Relaxed crystal structures

GaReO5 (Pnma), relaxed in r2SCAN:
{"group": "Pnma", "cell": {"a": 11.006, "b": 6.219, "c": 8.829}, "sites": [["Ga", "4c", 0.0251, 0.25, 0.0825], ["Re", "4c", 0.3428, 0.25, 1.074], ["O", "4a", 0, 0, 0], ["O", "8d", 0.1362, -0.0294, 0.4641], ["O", "4c", 0.1928, 0.25, 0.143], ["O", "4c", 0.9458, 0.25, 0.2738]]}

ScReO5 (Pnma), relaxed in r2SCAN:
{"group": "Pnma", "cell": {"a": 12.615, "b": 5.893, "c": 7.419}, "sites": [["Sc", "4c", 0.0499, 0.25, 0.1313], ["Re", "4c", 0.3465, 0.25, 0.9652], ["O", "4a", 0, 0, 0], ["O", "8d", 0.1288, 0.9904, 0.3403], ["O", "4c", 0.2151, 0.25, 0.0308], ["O", "4c", 0.9271, 0.25, 0.3463]]}

ReSbO5 (P212121), relaxed in r2SCAN:
{"group": "P2_12_12_1", "cell": {"a": 13.942, "b": 4.486, "c": 7.87}, "sites": [["Sb", "4a", 0.0284, 0.2392, 0.405], ["Re", "4a", 0.2891, 0.4079, 0.3183], ["O", "4a", 0.0227, -0.18, 0.3237], ["O", "4a", 0.1683, 0.2808, 0.3115], ["O", "4a", 0.3488, 0.3058, 0.5019], ["O", "4a", 0.3529, 0.3011, 0.1424], ["O", "4a", 0.2889, -0.2125, 0.3166]]}

BiReO5 (P212121), relaxed in r2SCAN:
{"group": "P2_12_12_1", "cell": {"a": 14.023, "b": 4.354, "c": 8.216}, "sites": [["Bi", "4a", 0.0359, 0.2484, 0.4066], ["Re", "4a", 0.313, 0.3738, 0.3083], ["O", "4a", 0.0156, 0.7451, 0.3321], ["O", "4a", 0.1933, 0.2618, 0.304], ["O", "4a", 0.3728, 0.2681, 0.4859], ["O", "4a", 0.3748, 0.2713, 0.1354], ["O", "4a", 0.3134, 0.766, 0.3072]]}

GaReO5 (P212121), relaxed in r2SCAN:
{"group": "P2_12_12_1", "cell": {"a": 9.859, "b": 4.706, "c": 9.987}, "sites": [["Ga", "4a", 0.0286, 0.2352, 0.3395], ["Re", "4a", 0.3371, 0.5771, 0.3905], ["O", "4a", 0.0945, -0.0261, 0.2275], ["O", "4a", 0.1717, 0.4472, 0.4199], ["O", "4a", 0.4557, 0.4471, 0.5074], ["O", "4a", 0.3349, 0.936, 0.4058], ["O", "4a", 0.3872, 0.4959, 0.233]]}

GaReO5 (P212121), relaxed in r2SCAN:
{"group": "P2_12_12_1", "cell": {"a": 9.537, "b": 5.138, "c": 8.964}, "sites": [["Ga", "4a", 0.0307, 0.0526, 0.3453], ["Re", "4a", 0.2773, 0.5683, 0.3916], ["O", "4a", 0.0727, -0.282, 0.2986], ["O", "4a", 0.183, 0.2704, 0.3624], ["O", "4a", 0.4287, 0.4317, 0.4788], ["O", "4a", 0.232, 0.798, 0.5208], ["O", "4a", 0.3455, 0.7026, 0.2348]]}

AlReO5 (P-43m), relaxed in PBEsol:
{"group": "P-43m", "cell": {"a": 7.872}, "sites": [["Al", "4e", 0.1205, 0.1205, 0.1205], ["Re", "3d", 0.5, 0, 0], ["Re", "1b", 0.5, 0.5, 0.5], ["O", "4e", 0.8845, 0.8845, 0.8845], ["O", "12i", 0.1258, 0.1258, 0.3704], ["O", "4e", 0.6274, 0.6274, 0.6274]]}

GaReO5 (I-4), relaxed in r2SCAN:
{"group": "I-4", "cell": {"a": 9.649, "c": 8.069}, "sites": [["Ga", "8g", 0.1362, 0.0511, 0.1225], ["Re", "8g", 0.3836, 0.8089, 0.0042], ["O", "8g", 0.1297, 0.0487, 0.8807], ["O", "8g", 0.3381, 0.9577, 0.1116], ["O", "8g", 0.2404, 0.7601, 0.8866], ["O", "8g", 0.4353, 0.6752, 0.1388], ["O", "8g", 0.519, 0.8447, 0.8789]]}

ReSbO5 (I-4), relaxed in r2SCAN:
{"group": "I-4", "cell": {"a": 10.557, "c": 9.376}, "sites": [["Sb", "8g", 0.1951, 0.0024, 0.1101], ["Re", "8g", 0.3975, 0.7862, 0.9207], ["O", "8g", 0.1437, 0.09, 0.935], ["O", "8g", 0.3511, 0.9318, 0.0083], ["O", "8g", 0.2726, 0.717, 0.8322], ["O", "8g", 0.4447, 0.6836, 0.0501], ["O", "8g", 0.5228, 0.8099, 0.8091]]}

InReO5 (I-4), relaxed in r2SCAN:
{"group": "I-4", "cell": {"a": 10.238, "c": 8.404}, "sites": [["In", "8g", 0.1436, 0.0534, 0.1289], ["Re", "8g", 0.387, 0.8156, 0.9911], ["O", "8g", 0.1319, 0.0505, 0.8744], ["O", "8g", 0.3445, 0.9542, 0.0986], ["O", "8g", 0.2528, 0.7654, 0.8792], ["O", "8g", 0.4348, 0.691, 0.1213], ["O", "8g", 0.5156, 0.8497, 0.872]]}

MnReO5 (I-4), relaxed in r2SCAN:
{"group": "I-4", "cell": {"a": 9.499, "c": 8.65}, "sites": [["Mn", "8g", 0.1379, 0.0472, 0.1348], ["Re", "8g", 0.3797, 0.8105, 0.0007], ["O", "8g", 0.1211, 0.0417, 0.8739], ["O", "8g", 0.3299, 0.9554, 0.1136], ["O", "8g", 0.2357, 0.7636, 0.8853], ["O", "8g", 0.4302, 0.6731, 0.1206], ["O", "8g", 0.5194, 0.852, 0.8883]]}

MnReO5 (I-4), relaxed in r2SCAN:
{"group": "I-4", "cell": {"a": 9.754, "c": 7.996}, "sites": [["Mn", "8g", 0.1461, 0.0571, 0.1162], ["Re", "8g", 0.3907, 0.8044, -0.0017], ["O", "8g", 0.1231, 0.0589, 0.8918], ["O", "8g", 0.3512, 0.9548, 0.1016], ["O", "8g", 0.2431, 0.7576, 0.8872], ["O", "8g", 0.4412, 0.6754, 0.1396], ["O", "8g", 0.5219, 0.8327, 0.8642]]}

MnTcO5 (I-4), relaxed in r2SCAN:
{"group": "I-4", "cell": {"a": 9.427, "c": 8.176}, "sites": [["Mn", "8g", 0.1502, 0.0512, 0.1179], ["Tc", "8g", 0.3878, 0.8025, 0.0059], ["O", "8g", 0.1285, 0.0408, 0.8894], ["O", "8g", 0.3353, 0.9547, 0.1156], ["O", "8g", 0.2357, 0.7547, 0.8934], ["O", "8g", 0.4407, 0.6685, 0.1431], ["O", "8g", 0.5189, 0.845, 0.8779]]}

MnReO5 (C2/c), relaxed in r2SCAN:
{"group": "C2/c", "cell": {"a": 6.929, "b": 9.233, "c": 6.951, "beta": 110.13}, "sites": [["Mn", "4b", 0, 0.5, 0], ["Re", "4e", 0, 0.1659, 0.25], ["O", "4e", 0, 0.5428, 0.25], ["O", "8f", 0.196, 0.06, 0.414], ["O", "8f", 0.0926, 0.2782, 0.1039]]}

MnReO5 (P21/c), relaxed in r2SCAN:
{"group": "P2_1/n", "cell": {"a": 13.103, "b": 4.633, "c": 5.183, "beta": 100.84}, "sites": [["Mn", "4e", 0.1548, 0.2326, 0.295], ["Re", "4e", 0.1302, 0.7457, 0.7849], ["O", "4e", 0.9886, 0.0883, 0.2486], ["O", "4e", 0.1125, 0.5481, 0.4858], ["O", "4e", 0.1086, 0.4394, 0.9794], ["O", "4e", 0.3033, 0.4207, 0.3889], ["O", "4e", 0.2975, 0.5457, 0.8713]]}

MnReO5 (P-1), relaxed in r2SCAN:
{"group": "P-1", "cell": {"a": 6.909, "b": 4.67, "c": 5.19, "alpha": 89.34, "beta": 101.4, "gamma": 70.57}, "sites": [["Mn", "2i", 0.3078, 0.0793, 0.2921], ["Re", "2i", 0.2634, 0.6136, 0.7849], ["O", "2i", 0.9771, 0.1036, 0.2433], ["O", "2i", 0.2256, 0.4381, 0.4875], ["O", "2i", 0.2182, 0.3301, 0.9797], ["O", "2i", 0.4082, 0.7184, 0.1164], ["O", "2i", 0.392, 0.8552, 0.6237]]}
